Relaxed structures: R3m MoS2(0001) on I-42m Cu2HgSiTe4(103)

8 cells of MoS2(0001) on 1 of Cu2HgSiTe4(103), with [1-210] along [010]; the film is strained by −0.9% and −3.7% in the plane and +1.5% along its normal. The learned potential PET-MAD placed the film on the substrate, for up to three pairs of terminations. DFT then relaxed up to 6 Å on each side of the interface, with the rest of the substrate held and the rest of the film rigid, and the same atoms of each slab alone.

The strained slab of R3m MoS2(0001) alone (32 Mo and 64 S atoms), relaxed in r2SCAN+rVV10:
96
Lattice="6.1213 0 0 -3.0606 10.9123 0 0 0 35.84" pbc="T T F"
S -0.345 1.458 7.011
S 2.715 1.458 7.011
S 1.185 4.186 7.011
S 4.246 4.185 7.011
S -0.344 6.913 7.011
S 2.715 6.913 7.011
S -1.875 9.642 7.011
S 1.185 9.641 7.011
Mo 1.184 0.539 8.586
Mo 4.245 0.539 8.586
Mo -0.346 3.267 8.586
Mo 2.714 3.267 8.586
Mo 1.184 5.995 8.586
Mo 4.244 5.995 8.586
Mo -0.346 8.723 8.586
Mo 2.714 8.723 8.586
S -0.346 1.459 10.161
S 2.715 1.459 10.16
S 1.185 4.187 10.16
S 4.245 4.187 10.16
S -0.346 6.915 10.16
S 2.715 6.916 10.161
S -1.877 9.643 10.159
S 1.185 9.643 10.161
S 1.184 2.401 13.195
S 4.245 2.401 13.195
S -0.346 5.129 13.195
S 2.715 5.129 13.195
S -1.876 7.857 13.195
S 1.184 7.857 13.195
S -0.346 10.585 13.195
S 2.715 10.585 13.195
Mo -0.346 1.482 14.772
Mo 2.714 1.482 14.772
Mo 1.184 4.21 14.772
Mo 4.245 4.21 14.772
Mo -0.346 6.939 14.772
Mo 2.714 6.939 14.772
Mo -1.876 9.667 14.772
Mo 1.184 9.667 14.772
S 1.185 2.401 16.348
S 4.245 2.401 16.348
S -0.346 5.129 16.348
S 2.715 5.129 16.348
S -1.876 7.857 16.348
S 1.185 7.857 16.348
S -0.346 10.585 16.348
S 2.715 10.585 16.348
S 1.184 0.582 19.493
S 4.245 0.582 19.493
S -0.346 3.31 19.493
S 2.715 3.31 19.493
S 1.184 6.038 19.493
S 4.245 6.038 19.493
S -0.346 8.767 19.493
S 2.715 8.767 19.493
Mo 1.184 2.392 21.07
Mo 4.245 2.392 21.07
Mo -0.346 5.12 21.07
Mo 2.714 5.12 21.07
Mo -1.876 7.848 21.07
Mo 1.184 7.848 21.07
Mo -0.346 10.576 21.07
Mo 2.714 10.576 21.07
S 1.185 0.582 22.646
S 4.245 0.582 22.646
S -0.346 3.31 22.646
S 2.715 3.31 22.646
S 1.185 6.038 22.646
S 4.245 6.038 22.646
S -0.346 8.766 22.646
S 2.715 8.766 22.646
S -0.351 1.53 25.678
S 2.71 1.53 25.678
S 1.179 4.258 25.678
S 4.24 4.258 25.678
S -0.351 6.986 25.678
S 2.71 6.986 25.678
S -1.881 9.714 25.678
S 1.179 9.714 25.678
Mo 1.179 0.61 27.253
Mo 4.239 0.61 27.253
Mo -0.352 3.338 27.253
Mo 2.709 3.338 27.253
Mo 1.179 6.066 27.253
Mo 4.239 6.066 27.253
Mo -0.352 8.794 27.253
Mo 2.709 8.794 27.253
S -0.351 1.528 28.829
S 2.71 1.528 28.829
S 1.179 4.256 28.829
S 4.24 4.256 28.829
S -0.351 6.984 28.829
S 2.71 6.984 28.829
S -1.881 9.712 28.829
S 1.179 9.712 28.829

The interface (14 Cu, 7 Hg, 32 Mo, 64 S, 7 Si and 28 Te atoms), relaxed in r2SCAN+rVV10:
152
Lattice="6.1213 0 0 -3.0606 10.9123 0 0 0 60.48" pbc="T T F"
Te 1.863 9.787 6.72
Te 2.043 5.284 7.194
Cu 3.159 0.348 7.492
Hg 0.484 7.435 7.809
Te 1.195 1.51 8.315
Cu 0.477 4.053 8.617
Si 3.102 10.211 8.862
Cu 2.829 5.99 9.526
Te -1.694 8.099 9.452
Te 4.631 4.17 10.138
Hg 3.065 1.802 10.471
Te 1.664 10.469 10.966
Cu -0.017 8.563 11.336
Te 1.398 6.445 11.612
Si 0 4.408 12.179
Te 1.402 2.365 12.766
Cu 0 0.24 13.006
Te -1.402 9.243 13.385
Hg 3.061 6.984 13.833
Te 4.719 4.725 14.281
Cu 3.061 2.815 14.66
Te 4.463 0.69 14.9
Si 0 9.559 15.487
Te 1.402 7.516 16.074
Cu 0 5.391 16.314
Te 1.659 3.481 16.693
Hg 0 1.222 17.141
Te -1.402 9.876 17.589
Cu 3.061 7.966 17.968
Te 4.463 5.84 18.208
Si 3.061 3.797 18.795
Te 4.463 1.754 19.381
Cu 0 10.541 19.622
Te 1.659 8.631 20
Hg 0 6.373 20.449
Te 1.659 4.114 20.897
Cu 0 2.204 21.276
Te 1.402 0.079 21.516
Si 3.061 8.948 22.103
Te -1.658 6.905 22.689
Cu 3.061 4.779 22.929
Te 4.719 2.87 23.308
Hg 3.013 0.665 23.785
Te 1.594 9.271 24.176
Cu -0.027 7.322 24.583
Te 1.447 5.245 24.843
Si 0.014 3.221 25.416
Te 1.289 1.077 25.994
Cu 2.673 9.931 26.429
Te -1.451 8.207 26.527
Hg 3.319 5.673 27.069
Cu 3.391 1.521 27.262
Te 4.906 3.503 27.605
Si 0.691 8.468 27.768
Te 1.47 10.629 28.581
Te 1.407 6.485 28.938
S -0.11 0.497 31.94
S 2.949 0.494 31.937
S 1.419 3.223 31.941
S 4.479 3.224 31.945
S -1.642 8.67 31.928
S 1.417 8.675 31.939
S -0.122 5.936 31.962
S 2.961 5.932 31.96
Mo -0.112 2.302 33.523
Mo 2.95 2.301 33.522
Mo 1.419 5.03 33.531
Mo 4.48 5.022 33.548
Mo -0.112 7.755 33.52
Mo 2.949 7.754 33.515
Mo -1.642 10.482 33.513
Mo 1.42 10.486 33.516
S -0.109 0.487 35.094
S 2.948 0.486 35.093
S 1.419 3.216 35.102
S 4.479 3.206 35.109
S -0.108 5.952 35.112
S 2.946 5.952 35.111
S -1.643 8.676 35.092
S 1.42 8.677 35.094
S 1.419 1.429 38.232
S 4.48 1.429 38.232
S -0.111 4.157 38.232
S 2.95 4.157 38.232
S -1.641 6.885 38.232
S 1.419 6.885 38.232
S -0.111 9.613 38.232
S 2.95 9.613 38.232
Mo -0.112 0.511 39.809
Mo 2.949 0.511 39.809
Mo 1.419 3.239 39.809
Mo 4.48 3.239 39.809
Mo -0.111 5.967 39.809
Mo 2.949 5.967 39.809
Mo -1.642 8.695 39.809
Mo 1.419 8.695 39.809
S 1.419 1.429 41.385
S 4.48 1.429 41.385
S -0.111 4.157 41.385
S 2.95 4.157 41.385
S -1.641 6.885 41.385
S 1.419 6.885 41.385
S -0.111 9.613 41.385
S 2.95 9.613 41.385
S -0.111 2.339 44.53
S 2.95 2.339 44.53
S 1.419 5.067 44.53
S 4.48 5.067 44.53
S -0.111 7.795 44.53
S 2.949 7.795 44.53
S -1.641 10.523 44.53
S 1.419 10.523 44.53
Mo 1.419 1.42 46.107
Mo 4.48 1.42 46.107
Mo -0.111 4.148 46.107
Mo 2.949 4.148 46.107
Mo -1.642 6.876 46.107
Mo 1.419 6.876 46.107
Mo -0.111 9.604 46.107
Mo 2.949 9.604 46.107
S -0.111 2.338 47.683
S 2.95 2.338 47.683
S 1.419 5.066 47.683
S 4.48 5.066 47.683
S -0.111 7.795 47.683
S 2.95 7.795 47.683
S -1.641 10.523 47.683
S 1.419 10.523 47.683
S -0.116 0.558 50.715
S 2.944 0.558 50.715
S 1.414 3.287 50.715
S 4.475 3.287 50.715
S -0.116 6.015 50.715
S 2.944 6.015 50.715
S -1.647 8.743 50.715
S 1.414 8.743 50.715
Mo -0.117 2.366 52.29
Mo 2.944 2.366 52.29
Mo 1.413 5.094 52.29
Mo 4.474 5.094 52.29
Mo -0.117 7.822 52.29
Mo 2.944 7.822 52.29
Mo -1.647 10.55 52.29
Mo 1.413 10.55 52.29
S -0.116 0.556 53.867
S 2.944 0.556 53.867
S 1.414 3.284 53.867
S 4.475 3.284 53.867
S -0.116 6.013 53.867
S 2.944 6.013 53.867
S -1.647 8.741 53.867
S 1.414 8.741 53.867
